Relaxed structures: amorphous SiO2/HfO2 with an oxide layer of 75% Cs and 25% Dy

Each slab has the added oxide between SiO2 below and HfO2 above. Learned potentials melted, quenched and relaxed it. DFT then relaxed only its middle, for up to 12 steps.

A slab (Cs6Dy2Hf24O102Si24), relaxed in r2SCAN:
158
Lattice="10.5 0 0 0 10.5 0 0 0 30" pbc="T T F"
O 5.556 5.339 5.183
O 2.915 6.08 5.21
O 3.831 10.454 5.223
O 4.749 7.971 5.304
O 6.627 9.704 5.327
O 1.243 9.675 5.457
O 7.293 3.114 5.735
Si 4.431 6.442 5.689
O 9.223 9.119 5.725
O 1.045 4.351 5.844
O 0.517 7.113 5.842
Si 5.069 9.499 5.762
Si 2.395 0.167 6.021
O 1.891 1.73 6.076
O 9.864 2.401 6.147
Si 1.555 5.878 6.1
Si 6.113 4.17 6.182
Si 0.204 8.68 6.234
Si 7.862 9.688 6.403
Si 0.844 2.901 6.58
Si 8.362 2.306 6.713
O 4.822 3.277 6.654
O 8.015 0.734 6.892
O 4.457 6.346 7.303
O 5.171 9.845 7.361
O 6.718 4.893 7.52
O 2.683 10.059 7.508
O 7.599 8.615 7.618
O 1.917 5.953 7.681
O 0.293 8.938 7.841
Si 4.509 2.993 8.234
O 8.348 3.036 8.184
O 0.941 3.118 8.194
Si 4.021 10.445 8.343
O 3.85 1.557 8.432
Si 3.371 5.82 8.366
Si 7.117 3.914 8.764
O 3.652 4.265 8.783
O 5.893 2.902 9.058
Si 7.85 8.803 9.197
Si 0.008 9.794 9.2
O 0.471 0.855 9.265
O 8.911 10.006 9.392
Si 0.573 2.471 9.673
O 3.732 6.549 9.807
O 3.982 9.766 9.78
O 8.551 7.5 9.891
O 6.521 9.24 9.941
O 7.423 4.776 10.038
O 9.967 3.601 10.271
O 0.455 8.65 10.324
Si 5.21 9.511 10.805
O 1.498 2.316 11.043
Si 9.762 7.696 10.972
O 10.191 6.161 11.44
Si 4.291 6.617 11.383
Si 6.838 4.475 11.521
Si 9.755 4.54 11.63
O 4.923 8.152 11.629
O 5.323 0.37 11.668
O 5.606 5.532 11.682
O 6.421 2.913 11.757
O 7.767 0.537 12.24
O 9.241 8.707 12.161
O 10.301 0.772 12.299
O 8.25 4.705 12.322
Si 6.382 1.393 12.461
Si 0.742 2.107 12.54
O 3.232 6.389 12.505
O 0.057 3.628 12.73
Si 9.091 10.272 12.77
Cs 3.656 3.661 13.104
Cs 1.856 8.796 13.654
O 1.662 1.819 13.807
O 5.912 1.529 13.944
O 9.043 9.915 14.318
Cs 6.001 9.256 14.531
Cs 9.276 6.653 15.073
O 9.609 1.926 15.404
Cs 4.952 5.905 15.904
Dy 1.167 2.194 16.012
O 2.68 4.011 16.15
Hf 9.226 0.036 16.283
Cs 4.711 1.904 16.419
O 0.012 4.32 16.414
O 1.403 7.006 16.458
O 0.717 10.429 16.5
O 7.879 8.851 16.578
O 7.517 4.775 16.723
Hf 8.823 3.22 16.804
O 7.695 1.37 16.942
Hf 1.637 5.226 17.295
Dy 2.139 8.493 17.926
O 10.324 2.345 18.003
O 3.663 10.031 18.018
O 3.206 6.514 18.248
O 8.814 6.712 18.324
O 9.007 10.181 18.402
Hf 7.685 8.449 18.505
O 7.989 3.242 18.733
Hf 7.358 5.168 18.749
O 2.428 3.155 18.822
O 6.19 7.045 18.828
Hf 7.458 1.272 18.954
O 5.53 1.784 19.193
O 5.455 4.635 19.202
O 0.607 5.095 19.204
O 6.437 9.9 19.245
O 0.661 8.355 19.503
Hf 0.632 2.896 19.669
Hf 4.426 6.507 19.812
Hf 4.51 10.272 19.757
Hf 4.151 3.152 19.924
Hf 9.998 6.611 19.958
O 0.966 1.021 20.088
Hf 10.155 10.104 20.067
O 3.694 8.402 20.279
O 8.534 5.213 20.427
O 8.713 8.382 20.405
O 8.714 1.178 20.484
O 3.477 1.326 20.525
O 3.353 4.95 20.539
O 4.672 3.126 22.073
O 9.922 3.126 22.075
O 4.673 6.628 22.075
O 9.923 6.627 22.078
O 4.673 10.124 22.076
O 9.926 10.121 22.08
O 2.145 3.135 22.269
O 7.394 3.125 22.267
O 2.144 6.637 22.271
O 7.396 6.63 22.271
O 2.145 10.132 22.271
O 7.397 10.126 22.271
Hf 3.26 1.382 22.557
Hf 8.511 1.377 22.558
Hf 3.26 4.885 22.557
Hf 8.51 4.878 22.558
Hf 3.263 8.383 22.559
Hf 8.514 8.378 22.563
Hf 0.675 3.133 23.659
Hf 5.922 3.126 23.658
Hf 0.674 6.633 23.663
Hf 5.925 6.627 23.66
Hf 0.677 10.131 23.664
Hf 5.926 10.126 23.66
O 4.628 1.381 24.032
O 9.879 1.383 24.033
O 4.629 4.881 24.032
O 9.879 4.883 24.033
O 4.633 8.378 24.034
O 9.883 8.377 24.038
O 1.821 1.384 24.082
O 7.07 1.376 24.082
O 1.821 4.884 24.083
O 7.07 4.875 24.081
O 1.826 8.385 24.09
O 7.075 8.378 24.088

A slab (Cs6Dy2Hf24O102Si24), relaxed in r2SCAN:
158
Lattice="10.5 0 0 0 10.5 0 0 0 30" pbc="T T F"
O 7.792 6.409 5.314
O 9.318 0.576 5.427
O 5.131 6.697 5.421
O 4.4 3.028 5.504
O 6.5 4.325 5.466
O 0.735 9.336 5.451
O 9.634 3.344 5.597
O 1.735 3.892 5.689
O 2.828 7.731 5.71
O 7.236 1.981 5.752
O 10.344 5.91 5.804
Si 6.416 5.857 5.888
Si 8.843 1.992 6.087
Si 5.953 2.95 6.068
O 9.013 8.357 6.067
Si 0.259 4.372 6.208
Si 9.833 9.723 6.163
Si 9.035 6.769 6.269
Si 2.049 9.017 6.308
Si 3.193 3.701 6.417
O 2.794 10.474 6.416
Si 3.943 6.858 6.524
O 3.531 5.275 6.898
O 3.059 2.506 7.539
O 6.294 5.914 7.517
O 9.304 1.963 7.656
O 5.747 2.725 7.657
Si 2.815 0.906 7.768
O 0.318 4.396 7.835
O 8.743 6.346 7.841
O 4.352 7.884 7.76
O 1.593 8.544 7.791
O 9.842 10.011 7.763
Si 10.226 0.905 8.49
O 1.346 0.961 8.459
Si 7.461 5.685 8.619
O 3.918 0.04 8.654
O 7.516 4.09 8.936
Si 4.304 8.979 8.977
Si 6.546 2.752 9.071
O 7.079 1.189 9.278
Si 0.457 5.04 9.33
O 1.189 6.5 9.342
Si 1.516 8.094 9.339
O 5.78 9.222 9.588
O 3.044 8.414 9.915
O 9.899 0.845 10.015
O 7.097 6.467 9.989
O 9.558 5.017 10.209
Si 6.874 10.305 10.164
O 5.536 3.021 10.29
O 0.429 8.872 10.276
O 8.262 9.447 10.344
O 1.161 4.078 10.504
Si 9.756 9.92 10.777
Si 10.242 4.107 11.438
O 6.413 0.244 11.626
Si 7.017 6.341 11.632
O 9.74 2.634 11.768
Si 5.472 3.68 11.794
Cs 2.619 1.61 11.921
O 6.725 4.745 11.944
O 4.06 4.25 12.154
O 8.468 6.787 12.314
O 9.96 10.431 12.284
O 5.971 7.301 12.364
Cs 2.844 6.728 12.528
O 10.288 4.963 12.803
O 5.76 2.431 12.859
Si 9.684 1.456 12.969
Si 6.569 1.028 13.054
O 8.103 1.455 13.374
Si 9.444 6.198 13.513
O 0.097 7.255 13.942
O 0.27 1.757 14.046
O 5.977 0.006 14.124
Dy 6.878 8.457 14.1
O 8.454 5.853 14.741
O 8.703 9.393 14.774
Cs 5.287 4.589 14.877
Hf 10.343 8.618 15.415
O 6.208 7.392 15.809
O 1.484 9.633 15.994
Cs 2.052 3.068 16.406
Cs 9.179 1.766 16.517
Hf 8.051 6.303 16.785
O 9.542 7.594 16.794
Cs 6.013 0.023 17.098
O 6.387 5.048 17.339
O 9.195 4.903 17.631
Dy 5.001 6.916 17.715
O 3.159 5.699 17.815
Hf 2.098 9.942 17.874
O 3.436 1.039 18.071
O 7.177 7.417 18.364
O 3.967 8.768 18.427
O 0.56 0.431 18.463
O 1.168 8.266 18.528
O 7.285 2.382 18.698
O 0.356 2.902 18.794
O 4.293 3.454 18.765
Hf 6.276 4.096 19.105
Hf 9.821 4.389 19.423
Hf 3.199 4.941 19.569
O 5.051 5.77 19.743
O 0.973 5.542 19.801
Hf 3.902 1.785 19.957
O 7.846 5.149 19.981
O 5.49 0.346 20.131
O 9.045 0.393 20.229
Hf 0.275 1.397 20.159
Hf 0.691 7.481 20.165
O 2.622 0.196 20.348
Hf 7.417 7.087 20.3
Hf 4.091 9.23 20.344
Hf 7.333 1.338 20.401
O 2.479 3.104 20.677
O 9.237 7.85 20.668
O 5.823 2.878 20.811
O 9.289 2.901 20.804
O 5.828 8.242 20.818
O 2.464 8.05 20.857
O 0.545 6.858 22.448
O 4.045 6.859 22.447
O 7.546 6.859 22.449
O 0.545 1.606 22.456
O 4.042 1.607 22.456
O 7.543 1.608 22.457
O 0.545 4.133 22.645
O 4.042 4.133 22.643
O 7.543 4.135 22.645
O 0.544 9.385 22.645
O 4.05 9.386 22.644
O 7.548 9.387 22.642
Hf 2.293 3.016 22.938
Hf 5.792 3.019 22.935
Hf 9.293 3.018 22.936
Hf 2.297 8.27 22.928
Hf 5.798 8.27 22.928
Hf 9.295 8.269 22.931
Hf 0.545 0.353 24.039
Hf 4.047 0.353 24.038
Hf 7.546 0.354 24.039
Hf 0.546 5.605 24.033
Hf 4.044 5.606 24.031
Hf 7.545 5.606 24.033
O 2.292 1.646 24.413
O 9.297 1.649 24.411
O 5.79 1.65 24.411
O 2.293 6.899 24.4
O 5.795 6.901 24.403
O 9.297 6.899 24.405
O 2.295 4.456 24.462
O 5.792 4.46 24.457
O 9.294 4.458 24.46
O 2.297 9.704 24.458
O 5.8 9.707 24.46
O 9.293 9.705 24.463

A slab (Cs6Dy2Hf24O102Si24), relaxed in r2SCAN:
158
Lattice="10.5 0 0 0 10.5 0 0 0 30" pbc="T T F"
O 3.676 7.601 5.181
O 3.082 10.198 5.315
O 5.307 5.463 5.396
O 2.122 2.226 5.478
O 2.661 4.949 5.471
O 0.123 4.007 5.673
O 5.762 9.239 5.688
Si 3.829 6.07 5.778
O 0.396 0.261 5.906
O 7.866 4.524 5.93
O 7.292 7.121 5.921
Si 4.127 9.036 5.86
O 8.884 2.026 6.031
Si 1.704 3.715 6.034
O 8.358 9.813 5.985
Si 1.979 0.696 6.053
Si 6.698 5.622 6.277
Si 9.169 3.607 6.355
Si 7.172 8.71 6.354
Si 9.377 0.523 6.483
O 3.804 6.419 7.361
O 4.008 9.13 7.477
O 2.336 0.606 7.648
O 1.901 3.538 7.637
O 6.119 5.39 7.829
O 9.402 3.874 7.94
O 7.287 8.563 7.988
O 9.405 0.626 8.11
O 8.967 6.445 8.224
Si 3.455 10.267 8.472
Si 4.685 5.792 8.552
Si 9.754 5.168 8.845
O 0.86 5.498 8.897
Si 8.414 7.812 8.898
O 4.608 0.813 8.995
Si 2.031 4.324 9.041
O 3.594 4.753 9.185
O 9.671 8.787 9.185
Si 9.57 10.381 9.499
O 5.109 6.803 9.715
O 3.04 9.541 9.892
O 0.431 0.355 10.212
O 7.686 7.534 10.288
Si 5.011 1.426 10.42
O 5.643 2.947 10.383
O 1.729 3.456 10.4
O 9.288 4.984 10.384
O 8.382 0.22 10.537
O 3.583 1.712 11.212
O 5.883 0.432 11.255
Si 4.764 6.668 11.286
O 3.367 7.45 11.484
Si 3.059 9.079 11.47
Si 2.317 2.588 11.66
Si 5.726 3.873 11.708
O 4.652 5.104 11.664
Si 0.651 0.132 11.799
O 7.203 4.42 11.857
Si 8.733 4.936 11.933
Si 7.49 7.602 11.868
O 1.495 9.258 11.974
Si 8.221 0.064 12.159
O 5.944 7.258 12.207
O 1.302 1.51 12.323
O 8.529 6.518 12.484
O 7.714 9.041 12.529
Cs 1.174 6.197 12.7
O 3.893 9.681 12.666
O 9.813 10.445 12.666
O 2.684 3.533 12.93
O 9.686 4.214 12.934
O 5.283 3.082 13.075
O 7.556 1.071 13.176
Dy 5.353 0.577 13.392
Si 3.91 3.379 14.038
O 3.928 1.923 14.779
Cs 9.418 2.356 14.91
O 3.963 4.601 15.018
O 5.845 10.41 15.4
Cs 8.43 9.109 15.579
Cs 2.314 9.872 15.785
Cs 6.335 5.659 16.092
Cs 1.388 5.515 16.335
Dy 5.42 1.606 16.471
O 7.099 2.819 16.932
O 0.284 8.168 16.882
O 4.815 1.458 18.504
O 9.158 1.771 18.734
O 2.207 6.943 18.667
O 5.486 6.924 18.746
O 8.726 6.991 18.68
O 1.886 1.748 18.784
O 9.11 4.282 18.769
Hf 0.179 8.253 18.775
O 5.467 9.411 18.84
O 2.047 9.457 18.817
O 8.857 9.494 18.794
Hf 7.436 3.053 18.873
O 5.401 4.045 18.87
O 1.944 4.224 18.86
Hf 0.243 2.941 19.325
Hf 3.604 2.932 19.294
Hf 3.745 8.155 19.253
Hf 7.178 8.192 19.292
O 7.084 1.503 20.15
Hf 1.906 0.322 20.323
Hf 5.374 0.38 20.261
Hf 8.957 0.367 20.274
Hf 5.486 5.541 20.314
Hf 1.972 5.694 20.301
Hf 8.957 5.686 20.282
O 0.222 6.768 20.286
O 0.204 1.549 20.727
O 3.661 1.558 20.725
O 7.262 4.285 20.675
O 3.757 6.786 20.683
O 7.18 6.8 20.706
O 0.183 9.552 20.686
O 0.207 4.304 20.823
O 3.701 4.295 20.805
O 3.7 9.517 20.784
O 7.197 9.562 20.807
O 1.952 0.188 22.447
O 5.452 0.191 22.441
O 8.943 0.19 22.443
O 1.954 5.44 22.451
O 5.456 5.442 22.453
O 8.945 5.441 22.455
O 1.956 2.911 22.64
O 5.453 2.914 22.645
O 8.951 2.914 22.643
O 1.955 8.161 22.642
O 5.457 8.16 22.645
O 8.954 8.16 22.642
Hf 0.204 4.027 22.932
Hf 3.705 4.027 22.933
Hf 7.202 4.03 22.936
Hf 0.203 9.275 22.928
Hf 3.707 9.274 22.926
Hf 7.204 9.276 22.927
Hf 1.954 1.438 24.03
Hf 5.452 1.436 24.029
Hf 8.95 1.44 24.029
Hf 1.955 6.69 24.034
Hf 5.456 6.689 24.039
Hf 8.953 6.691 24.038
O 0.196 0.143 24.399
O 3.706 0.141 24.399
O 7.199 0.143 24.401
O 0.205 5.393 24.406
O 3.704 5.393 24.408
O 7.201 5.394 24.417
O 0.205 2.584 24.452
O 3.701 2.583 24.459
O 7.202 2.585 24.459
O 0.205 7.836 24.457
O 3.705 7.835 24.457
O 7.207 7.838 24.461

A slab (Cs6Dy2Hf24O102Si24), relaxed in r2SCAN:
158
Lattice="10.5 0 0 0 10.5 0 0 0 30" pbc="T T F"
O 2.317 4.683 5.095
O 4.77 3.497 5.289
O 10.159 4.002 5.258
O 4.715 6.122 5.366
O 7.372 3.883 5.647
Si 3.841 4.795 5.688
O 1.594 2.268 5.869
Si 1.159 3.825 5.884
O 6.919 7.622 5.9
O 6.469 1.469 6.121
O 2.811 0.039 6.242
Si 6.066 3.047 6.172
Si 8.874 3.632 6.209
O 8.157 9.908 6.242
Si 5.41 7.195 6.376
O 4.389 8.449 6.444
O 8.982 2.022 6.503
O 9.612 7.793 6.656
Si 7.846 0.887 6.798
Si 8.081 8.376 6.783
Si 2.26 1.358 7.018
Si 3.17 9.232 7.135
O 3.602 4.779 7.287
O 1.856 8.238 7.301
O 1.033 4.197 7.471
O 8.996 4.578 7.532
O 5.712 3.369 7.744
O 3.384 2.216 7.83
Si 0.318 7.854 7.777
O 5.585 6.609 7.891
O 1.217 0.791 8.121
Si 4.162 3.597 8.229
O 7.567 8.204 8.343
O 7.768 0.681 8.384
Si 10.361 4.846 8.385
O 3.718 9.927 8.511
O 0.245 6.421 8.55
O 10.392 9.069 8.753
Si 6.396 7.308 9.101
Si 0.557 10.439 9.297
Si 6.953 1.006 9.762
O 4.001 3.94 9.782
O 10.329 4.185 9.826
O 5.083 7.987 9.818
Si 4.628 9.537 9.887
O 5.747 2.076 9.958
O 6.12 10.156 9.989
O 7.057 6.374 10.21
O 0.566 0.218 10.785
O 8.145 1.39 10.774
Si 4.535 2.776 10.786
O 7.502 3.944 11.015
O 3.353 1.76 11.181
O 3.866 9.78 11.287
Si 10.365 4.565 11.444
Si 7.623 5.506 11.483
O 9.228 5.774 11.612
Si 8.201 2.685 11.771
O 1.249 4.956 12.035
O 9.699 3.177 12.13
O 5.051 3.475 12.134
Cs 3.762 6.35 12.074
Si 3.533 0.564 12.327
O 6.824 5.786 12.833
Cs 0.404 8.399 12.774
O 7.29 2.224 13.037
O 4.92 1.102 13.153
O 2.386 0.25 13.326
Si 5.703 2.545 13.333
Cs 1.563 3.171 14.267
O 5.63 3.47 14.619
O 5.121 6.903 14.633
Hf 6.499 5.358 14.84
O 8.398 4.378 14.943
O 10.468 6.333 14.991
Cs 6.765 9.32 15.186
Si 9.151 5.625 15.652
O 7.863 6.632 15.735
O 2.858 6.727 16.03
Si 4.478 6.825 16.136
Cs 2.701 10.258 16.333
Cs 7.681 2.084 16.512
O 5.215 5.452 16.666
Hf 1.017 6.643 16.764
O 4.895 1.373 17.037
O 4.915 8.114 17.005
O 9.919 5.176 17.064
O 0.357 8.354 17.243
O 1.449 6.031 18.638
O 6.557 10.191 18.806
Hf 5.148 1.253 18.878
O 8.959 3.099 18.897
O 6.676 6.794 18.945
O 9.064 10.375 18.9
O 1.022 10.472 18.916
O 6.18 3.135 18.963
O 1 3.159 18.956
Dy 5.221 5.13 19.043
Hf 5.4 8.466 18.991
O 4.05 9.936 19.109
Hf 10.148 4.831 19.179
O 9.485 6.804 19.2
Hf 10.276 8.748 19.18
Hf 10.212 1.514 19.454
O 3.967 7.185 19.62
O 3.505 1.843 19.96
O 3.46 4.762 20.284
Hf 2.32 6.496 20.429
Dy 2.487 10.343 20.444
Hf 2.253 3.222 20.535
Hf 7.517 3.191 20.502
Hf 7.864 6.765 20.544
Hf 7.665 10.27 20.533
O 8.764 4.89 20.657
O 1.248 8.329 20.657
O 8.871 8.61 20.757
O 8.808 1.492 20.886
O 6.278 8.527 20.937
O 6.265 1.39 20.956
O 1.012 1.53 21.038
O 0.929 4.952 20.961
O 6.304 4.963 20.975
O 2.177 3.204 22.634
O 7.427 3.201 22.637
O 2.172 6.712 22.632
O 7.424 6.7 22.636
O 2.179 10.203 22.63
O 7.43 10.196 22.638
O 4.904 3.203 22.831
O 10.151 3.204 22.826
O 4.899 6.703 22.828
O 10.148 6.705 22.826
O 4.904 10.202 22.831
O 10.153 10.203 22.825
Hf 0.769 1.454 23.115
Hf 6.019 1.452 23.124
Hf 0.765 4.956 23.117
Hf 6.016 4.954 23.122
Hf 0.768 8.454 23.114
Hf 6.017 8.452 23.121
Hf 3.432 3.202 24.218
Hf 8.684 3.201 24.219
Hf 3.429 6.704 24.216
Hf 8.682 6.702 24.218
Hf 3.432 10.201 24.216
Hf 8.687 10.2 24.217
O 2.14 1.455 24.587
O 4.58 1.452 24.644
O 7.393 1.454 24.593
O 9.833 1.451 24.639
O 2.137 4.958 24.587
O 4.577 4.953 24.644
O 7.39 4.954 24.592
O 9.831 4.953 24.641
O 2.139 8.459 24.588
O 4.58 8.45 24.644
O 7.39 8.451 24.594
O 9.832 8.453 24.641

A slab (Cs6Dy2Hf24O102Si24), relaxed in r2SCAN:
158
Lattice="10.5 0 0 0 10.5 0 0 0 30" pbc="T T F"
O 1.498 8.148 5.079
O 4.139 8.991 5.208
O 9.318 9.075 5.181
O 6.758 9.815 5.448
O 3.448 6.298 5.499
Si 2.994 7.885 5.682
Si 0.307 8.926 5.87
O 0.81 10.486 5.973
Si 5.265 9.789 6.135
Si 8.231 9.89 6.107
O 5.073 0.924 6.309
O 8.931 0.849 6.498
O 4.364 3.748 6.539
O 0.397 2.699 6.751
Si 3.603 5.219 6.759
Si 0.012 1.104 6.861
Si 4.455 2.186 7.146
O 2.082 4.79 7.19
O 2.952 1.601 7.344
O 2.825 8.132 7.289
O 10.45 8.149 7.288
O 5.263 8.869 7.512
O 8.076 9.159 7.54
Si 1.056 3.74 7.86
O 4.382 6.175 7.867
O 8.307 6.559 7.959
Si 4.171 7.804 8.148
Si 9.045 8.014 8.118
O 0.596 0.721 8.36
O 5.297 2.321 8.545
Si 2.056 1.378 8.678
O 6.665 4.502 8.66
O 10.365 4.466 8.666
O 1.787 2.937 9.067
Si 7.563 5.758 9.156
Si 5.734 3.532 9.599
O 3.998 8.123 9.673
O 9.349 8.265 9.691
O 2.926 0.585 9.774
O 6.579 6.839 9.889
Cs 5.895 0.065 10.277
O 4.321 3.94 10.317
Si 9.977 4.387 10.251
O 8.607 5.253 10.281
O 8.834 0.153 10.684
O 9.645 2.856 10.778
O 0.894 0.965 10.91
O 6.689 3.217 10.886
O 0.57 5.176 11.107
Si 9.038 9.043 11.069
Si 9.874 1.329 11.277
Si 3.671 8.082 11.255
Si 2.431 0.543 11.467
O 2.59 6.942 11.529
Si 6.548 7.103 11.495
O 7.721 8.272 11.746
O 3.305 9.587 11.673
Si 3.817 3.451 11.834
O 3.355 1.881 11.909
O 5.141 7.787 11.938
Si 1.673 5.74 12.2
O 10.223 9.022 12.167
O 6.715 5.699 12.258
Si 6.661 4.001 12.418
O 2.649 4.417 12.354
O 5.098 3.647 12.816
O 9.759 1 12.889
O 1.736 0.198 13.055
Si 0.223 10.19 13.252
O 7.754 3.546 13.42
O 0.993 6.182 13.543
Cs 0.151 3.514 14.342
Cs 8.909 6.985 14.639
O 10.471 9.507 14.677
Cs 3.765 10.473 15.068
O 10.469 1.222 16.022
Cs 7.484 1.833 16.175
Cs 2.346 6.686 16.199
Si 10.464 10.121 16.232
O 9.121 9.569 16.892
O 1.392 9.793 16.946
O 5.201 8.887 17.04
O 1.533 3.846 17.149
O 5.368 4.84 17.207
Dy 1.292 1.773 17.617
Dy 5.87 6.879 17.599
O 7.569 7.862 18.486
O 3.277 0.428 18.73
O 10.048 2.798 18.71
O 7.005 2.943 18.848
O 3.389 5.664 18.841
O 6.871 0.088 18.865
O 0.046 0.325 18.93
O 3.513 3.054 18.851
O 0.015 8.223 18.887
O 3.273 8.334 18.885
Hf 4.958 9.628 18.876
O 10.408 5.406 18.998
O 7.053 5.478 19.031
Hf 8.744 9.385 18.976
Hf 5.229 4.171 19.084
Hf 1.79 4.383 19.052
Hf 1.623 9.414 19.271
Hf 8.677 4.135 19.391
O 5.394 7.861 19.903
O 1.579 2.703 20.278
Hf 6.902 1.51 20.385
Hf 3.447 1.659 20.416
Hf 3.453 6.889 20.419
Hf 10.476 6.866 20.442
Hf 10.309 1.606 20.472
Hf 7.146 6.9 20.459
O 5.225 2.671 20.645
O 8.754 8.071 20.706
O 5.079 0.153 20.8
O 8.679 0.216 20.776
O 5.132 5.476 20.836
O 1.687 8.002 20.77
O 1.717 0.227 20.896
O 8.623 2.778 20.852
O 1.748 5.5 20.878
O 8.73 5.494 20.943
O 3.426 1.366 22.542
O 6.946 1.368 22.547
O 10.441 1.374 22.547
O 3.442 6.619 22.545
O 6.924 6.622 22.547
O 10.443 6.623 22.542
O 3.435 4.09 22.729
O 6.931 4.096 22.735
O 10.436 4.1 22.745
O 3.439 9.342 22.736
O 6.943 9.346 22.744
O 10.441 9.346 22.734
Hf 1.689 5.213 23.026
Hf 5.181 5.215 23.03
Hf 8.684 5.211 23.027
Hf 1.69 10.464 23.028
Hf 5.189 10.457 23.026
Hf 8.693 10.465 23.034
Hf 3.433 2.626 24.123
Hf 6.934 2.629 24.125
Hf 10.437 2.627 24.131
Hf 3.438 7.875 24.129
Hf 6.938 7.875 24.131
Hf 10.441 7.879 24.125
O 1.685 1.335 24.503
O 5.184 1.335 24.49
O 8.691 1.337 24.505
O 1.691 6.586 24.497
O 5.184 6.583 24.508
O 8.686 6.586 24.494
O 1.691 3.778 24.554
O 5.181 3.776 24.554
O 8.679 3.776 24.553
O 1.688 9.028 24.555
O 5.188 9.025 24.556
O 8.693 9.025 24.557

A slab (Cs6Dy2Hf24O102Si24), relaxed in r2SCAN:
158
Lattice="10.5 0 0 0 10.5 0 0 0 30" pbc="T T F"
O 9.98 6.447 5.107
O 8.835 9.25 5.127
O 8.344 1.584 5.534
O 1.002 4.284 5.453
Si 9.176 7.733 5.745
O 8.813 4.104 5.848
O 4.013 0.08 5.908
O 3.7 4.014 5.87
Si 10.143 5.045 5.947
O 7.734 7.048 5.937
O 5.351 8.254 5.901
O 2.123 1.965 5.973
Si 8.335 0.041 6.056
O 6.27 3.27 6.119
Si 2.203 3.553 6.279
O 1.362 9.98 6.332
Si 7.845 2.907 6.369
O 6.756 10.362 6.396
O 5.545 5.747 6.489
Si 5.262 9.753 6.524
Si 2.582 0.539 6.561
Si 6.294 7.138 6.618
Si 5.084 4.227 6.687
O 10.095 8.07 7.042
O 9.394 0.018 7.311
Si 0.196 9.522 7.397
O 10.331 5.324 7.549
O 1.98 3.914 7.867
O 7.871 2.614 7.984
O 4.989 9.603 8.111
O 2.798 0.661 8.16
O 6.611 7.559 8.166
O 4.756 4.007 8.256
Si 0.583 4.335 8.596
O 10.26 2.956 8.769
O 0.914 9.46 8.846
Si 5.823 8.612 9.113
Si 1.946 0.087 9.442
Si 7.48 2.365 9.546
Si 5.088 4.016 9.828
O 0.802 5.224 9.89
O 6.518 1.156 9.967
O 6.672 3.712 10.02
O 7.027 9.197 9.996
O 0.919 1.091 10.222
O 4.693 8.104 10.17
Si 10.345 2.311 10.27
O 8.773 2.079 10.494
O 2.826 9.921 10.615
O 3.964 3.146 10.682
O 4.751 5.351 10.756
Si 6.786 10.432 11.075
Si 4.106 9.132 11.296
O 0.368 3.259 11.473
Si 0.69 4.903 11.504
Si 3.731 4.457 11.72
O 5.243 10.214 11.657
O 2.26 4.996 11.938
Cs 10.453 8.654 11.893
O 10.168 5.818 12.217
Cs 7.265 6.497 12.236
O 7.903 10.448 12.154
O 3.647 8.364 12.62
O 4.24 4.045 13.15
Cs 2.67 1.51 13.398
O 6.779 4.325 13.89
Cs 8.289 1.978 14.154
Si 3.709 8.19 14.287
Si 5.357 3.894 14.36
O 3.143 6.65 14.457
O 2.774 9.367 14.927
O 5.125 2.41 15
O 5.115 8.443 14.997
O 2.194 4.187 15.345
O 4.718 4.805 15.619
Si 3.169 5.457 15.589
Cs 0.566 8.132 16.422
Dy 4.509 10.094 16.387
O 9.818 2.784 16.691
O 7.074 3.392 16.94
Cs 6.75 6.473 16.95
O 2.844 6.154 16.987
O 6.163 0.851 17.059
O 3.288 1.478 17.052
Hf 5.129 2.716 17.078
Dy 1.463 3.1 17.08
Si 8.537 3.194 17.586
O 4.283 4.117 18.374
O 4.592 9.775 18.537
O 8.825 4.469 18.553
O 1.24 4.51 18.72
O 8.376 2.035 18.794
O 8.818 7.246 18.818
O 1.338 9.899 18.85
O 8.474 9.997 18.848
O 4.72 7.004 18.907
O 1.3 1.887 18.96
Hf 3.127 5.858 19.009
O 1.331 7.068 19.011
Hf 6.668 0.566 19.085
O 4.976 1.838 19.079
Hf 3.085 0.59 19.238
Hf 10.15 0.473 19.415
Hf 10.168 5.884 19.377
O 6.513 9.562 20.347
Hf 4.815 3.361 20.428
O 6.556 4.299 20.391
Hf 4.89 8.281 20.389
Hf 8.306 8.373 20.395
Hf 1.343 3.285 20.496
Hf 8.251 3.336 20.536
Hf 1.441 8.472 20.488
O 3.075 4.443 20.612
O 3.163 9.628 20.64
O 10.093 4.395 20.79
O 10.141 9.574 20.773
O 6.824 1.752 20.858
O 10.09 1.846 20.905
O 3.076 1.875 20.858
O 3.084 7.094 20.898
O 10.128 7.083 20.989
O 6.67 7.198 20.952
O 1.372 2.996 22.564
O 4.87 2.994 22.568
O 8.375 2.999 22.57
O 1.376 8.245 22.577
O 4.885 8.248 22.575
O 8.381 8.25 22.58
O 1.377 0.471 22.759
O 4.876 0.472 22.765
O 8.377 0.475 22.771
O 1.377 5.724 22.763
O 4.876 5.725 22.762
O 8.376 5.725 22.77
Hf 3.126 1.589 23.049
Hf 6.625 1.59 23.056
Hf 10.128 1.59 23.052
Hf 3.127 6.84 23.057
Hf 6.628 6.842 23.062
Hf 10.128 6.844 23.062
Hf 1.374 4.254 24.147
Hf 4.873 4.254 24.149
Hf 8.375 4.255 24.154
Hf 1.379 9.508 24.155
Hf 4.878 9.506 24.157
Hf 8.378 9.508 24.161
O 3.123 2.965 24.518
O 6.624 2.965 24.523
O 10.125 2.966 24.521
O 3.13 8.216 24.526
O 6.628 8.218 24.531
O 10.128 8.217 24.534
O 3.125 0.158 24.58
O 6.625 0.158 24.585
O 10.132 0.159 24.582
O 3.125 5.404 24.578
O 6.622 5.404 24.585
O 10.127 5.405 24.582
